Relaxed structures: Pm-3m TmAu(110) on Pbcn CaB2O4(001)

6 cells of TmAu(110) on 2 of CaB2O4(001), with [1-12] along [010]; the film is strained by −0.5% and −4.4% in the plane and +2.7% along its normal. The learned potential PET-MAD placed the film on the substrate, for up to three pairs of terminations. DFT then relaxed up to 6 Å on each side of the interface, with the rest of the substrate held and the rest of the film rigid, and the same atoms of each slab alone.

The interface (30 Au, 48 B, 24 Ca, 96 O and 30 Tm atoms), relaxed in r2SCAN+rVV10:
228
Lattice="8.5528 0 0 0 11.6217 0 0 0 44.8" pbc="T T F"
B 1.548 2.208 7.233
B 5.825 2.208 7.233
B 3.686 3.597 7.232
B 7.962 3.597 7.232
O 1.143 0.951 7.259
O 5.42 0.951 7.259
O 2.939 2.421 7.259
O 7.215 2.421 7.259
O 0.8 3.383 7.261
O 5.076 3.383 7.261
O 3.28 4.854 7.253
O 7.556 4.854 7.253
Ca 3.379 0.091 7.998
Ca 7.655 0.091 7.998
Ca 1.238 5.715 7.995
Ca 5.515 5.715 7.995
O 0.584 8.207 8.192
O 4.861 8.207 8.192
O 2.722 9.221 8.196
O 6.998 9.221 8.196
B 3.49 8.093 8.5
B 7.766 8.093 8.5
B 1.351 9.335 8.502
B 5.628 9.335 8.502
O 3.035 6.958 8.998
O 7.312 6.958 8.998
O 0.894 10.467 9.004
O 5.17 10.467 9.004
O 3.296 1.006 10.07
O 7.572 1.006 10.07
O 1.158 4.804 10.069
O 5.434 4.804 10.069
B 2.864 2.239 10.292
B 7.141 2.239 10.292
B 0.726 3.57 10.29
B 5.003 3.57 10.29
O 1.483 2.417 10.432
O 5.76 2.417 10.432
O 3.622 3.392 10.432
O 7.898 3.392 10.432
Ca 3.125 5.844 11.021
Ca 7.401 5.844 11.021
Ca 0.986 11.585 11.024
Ca 5.262 11.585 11.024
O 3.606 8.224 11.718
O 7.882 8.224 11.718
O 1.468 9.208 11.723
O 5.744 9.208 11.723
B 0.714 8.051 11.823
B 4.99 8.051 11.823
B 2.852 9.381 11.823
B 7.128 9.381 11.823
O 1.151 6.813 11.982
O 5.427 6.813 11.982
O 3.289 10.62 11.982
O 7.565 10.62 11.982
O 0.988 1.002 13.121
O 5.264 1.002 13.121
O 3.126 4.809 13.121
O 7.402 4.809 13.121
B 1.423 2.235 13.323
B 5.699 2.235 13.323
B 3.561 3.575 13.323
B 7.838 3.575 13.323
O 2.809 2.413 13.454
O 7.086 2.413 13.454
O 0.671 3.398 13.454
O 4.948 3.398 13.454
Ca 3.301 0 14.078
Ca 7.577 0 14.078
Ca 1.163 5.811 14.078
Ca 5.439 5.811 14.078
O 0.671 8.224 14.701
O 4.948 8.224 14.701
O 2.809 9.209 14.701
O 7.086 9.209 14.701
B 3.561 8.046 14.833
B 7.838 8.046 14.833
B 1.423 9.386 14.833
B 5.699 9.386 14.833
O 3.126 6.813 15.034
O 7.402 6.813 15.034
O 0.988 10.62 15.034
O 5.264 10.62 15.034
O 3.289 1.002 16.173
O 7.565 1.002 16.173
O 1.151 4.809 16.173
O 5.427 4.809 16.173
B 2.853 2.235 16.375
B 7.13 2.235 16.375
B 0.715 3.575 16.375
B 4.992 3.575 16.375
O 1.467 2.413 16.506
O 5.743 2.413 16.506
O 3.605 3.398 16.506
O 7.882 3.398 16.506
Ca 0.975 0 17.13
Ca 5.252 0 17.13
Ca 3.114 5.811 17.13
Ca 7.39 5.811 17.13
O 3.605 8.224 17.753
O 7.882 8.224 17.753
O 1.467 9.209 17.753
O 5.743 9.209 17.753
B 0.715 8.046 17.885
B 4.992 8.046 17.885
B 2.853 9.386 17.885
B 7.13 9.386 17.885
O 1.151 6.813 18.086
O 5.427 6.813 18.086
O 3.289 10.62 18.086
O 7.565 10.62 18.086
O 5.228 1.026 19.198
O 7.393 4.8 19.233
O 0.986 0.974 19.276
O 3.105 4.819 19.252
B 1.409 2.22 19.446
B 5.676 2.246 19.425
B 3.54 3.582 19.437
B 7.821 3.563 19.438
O 2.795 2.415 19.549
O 7.062 2.408 19.577
O 0.653 3.38 19.56
O 4.929 3.413 19.566
Ca 1.139 5.816 20.203
Ca 5.433 5.821 20.157
Ca 3.302 11.616 20.161
Ca 7.556 11.579 20.2
O 7.029 9.136 20.505
O 4.87 8.26 20.713
O 2.717 9.223 20.745
O 0.599 8.188 20.76
B 5.679 9.389 20.788
B 7.761 8.009 20.857
B 3.496 8.087 20.917
B 1.334 9.349 20.988
O 5.309 10.638 21.038
O 7.306 6.806 21.184
O 3.09 6.852 21.195
O 0.855 10.539 21.323
O 3.267 0.965 22.275
O 1.115 4.814 22.322
O 5.386 4.802 22.313
O 7.468 0.945 22.386
B 2.819 2.203 22.429
B 4.955 3.542 22.442
B 7.082 2.214 22.511
O 1.434 2.394 22.52
O 5.696 2.392 22.546
O 3.57 3.375 22.465
B 0.684 3.569 22.474
O 7.846 3.371 22.576
Ca 3.296 5.649 23.11
Ca 5.226 0.004 23.193
O 6.555 9.059 23.201
Ca 0.856 0.138 23.31
Ca 7.244 5.751 23.323
O 4.317 9.459 23.477
O 2.127 8.611 23.566
O 8.499 7.732 23.67
B 5.345 8.544 23.654
B 7.812 8.945 23.786
B 1.307 7.623 24.044
B 3.003 9.591 23.956
O 5.204 7.317 24.177
O 8.34 9.991 24.414
O 2.648 10.809 24.405
O 1.791 6.479 24.55
Tm 5.25 7.611 26.413
Tm 2.612 11.53 26.442
Tm 5.361 1.901 26.627
Tm 2.268 5.84 26.551
Tm 8.166 9.74 26.559
Tm 8.135 3.82 26.671
Au 8.253 0.974 26.835
Au 2.47 2.873 26.793
Au 5.232 4.768 26.788
Au 5.364 10.58 26.833
Au 8 6.762 26.931
Au 2.487 8.682 27.028
Au 3.949 0.951 29.083
Au 6.737 2.869 29.142
Au 6.701 8.682 29.093
Tm 1.079 1.881 29.195
Tm 3.84 3.855 29.189
Au 0.955 4.794 29.184
Tm 6.665 5.77 29.231
Au 3.857 6.758 29.172
Tm 3.92 9.662 29.243
Au 1.061 10.612 29.172
Tm 6.764 11.59 29.234
Tm 0.982 7.713 29.255
Au 8.151 0.933 31.724
Tm 5.3 1.901 31.724
Au 2.449 2.87 31.724
Tm 8.151 3.838 31.724
Au 5.3 4.807 31.724
Tm 2.449 5.775 31.724
Au 8.151 6.744 31.724
Tm 5.3 7.712 31.724
Au 2.449 8.681 31.724
Tm 8.151 9.649 31.724
Au 5.3 10.617 31.724
Tm 2.449 11.586 31.724
Tm 1.024 1.899 34.304
Tm 3.874 3.836 34.304
Tm 6.726 5.773 34.304
Tm 1.024 7.71 34.304
Tm 3.874 9.647 34.304
Tm 6.726 11.584 34.304
Au 3.875 0.931 34.626
Au 6.726 2.868 34.626
Au 1.024 4.805 34.626
Au 3.875 6.742 34.626
Au 6.726 8.679 34.626
Au 1.024 10.616 34.626
Au 8.149 0.932 36.736
Au 2.447 2.869 36.736
Au 5.298 4.806 36.736
Au 8.149 6.743 36.736
Au 2.447 8.68 36.736
Au 5.298 10.617 36.736
Tm 5.298 1.9 37.144
Tm 8.149 3.837 37.144
Tm 2.447 5.774 37.144
Tm 5.298 7.711 37.144
Tm 8.149 9.648 37.144
Tm 2.447 11.585 37.144

The strained slab of Pm-3m TmAu(110) alone (30 Au and 30 Tm atoms), relaxed in r2SCAN+rVV10:
60
Lattice="8.5528 0 0 0 11.6217 0 0 0 24" pbc="T T F"
Tm 5.387 1.886 6.807
Tm 8.238 3.823 6.807
Tm 2.536 5.76 6.807
Tm 5.387 7.697 6.807
Tm 8.238 9.634 6.807
Tm 2.536 11.571 6.807
Au 8.237 0.917 7.15
Au 2.535 2.854 7.15
Au 5.386 4.791 7.15
Au 8.237 6.728 7.15
Au 2.535 8.665 7.15
Au 5.386 10.602 7.15
Au 3.961 0.917 9.315
Au 6.812 2.854 9.315
Au 1.11 4.791 9.315
Au 3.961 6.728 9.315
Au 6.812 8.665 9.315
Au 1.11 10.602 9.315
Tm 1.11 1.886 9.496
Tm 3.961 3.823 9.496
Tm 6.812 5.76 9.496
Tm 1.11 7.697 9.496
Tm 3.961 9.634 9.496
Tm 6.812 11.57 9.496
Au 8.239 0.918 11.985
Tm 5.388 1.887 11.985
Au 2.537 2.855 11.985
Tm 8.239 3.824 11.985
Au 5.388 4.792 11.985
Tm 2.537 5.761 11.985
Au 8.239 6.729 11.985
Tm 5.388 7.697 11.985
Au 2.537 8.666 11.985
Tm 8.239 9.634 11.985
Au 5.388 10.603 11.985
Tm 2.537 11.571 11.985
Tm 1.111 1.885 14.564
Tm 3.962 3.822 14.564
Tm 6.813 5.759 14.564
Tm 1.111 7.696 14.564
Tm 3.962 9.633 14.564
Tm 6.813 11.57 14.564
Au 3.962 0.917 14.886
Au 6.813 2.854 14.886
Au 1.111 4.791 14.886
Au 3.962 6.728 14.886
Au 6.813 8.665 14.886
Au 1.111 10.601 14.886
Au 8.236 0.917 16.996
Au 2.534 2.854 16.996
Au 5.386 4.791 16.996
Au 8.236 6.728 16.996
Au 2.534 8.665 16.996
Au 5.386 10.602 16.996
Tm 5.385 1.886 17.404
Tm 8.236 3.822 17.404
Tm 2.534 5.76 17.404
Tm 5.385 7.696 17.404
Tm 8.236 9.633 17.404
Tm 2.534 11.57 17.404
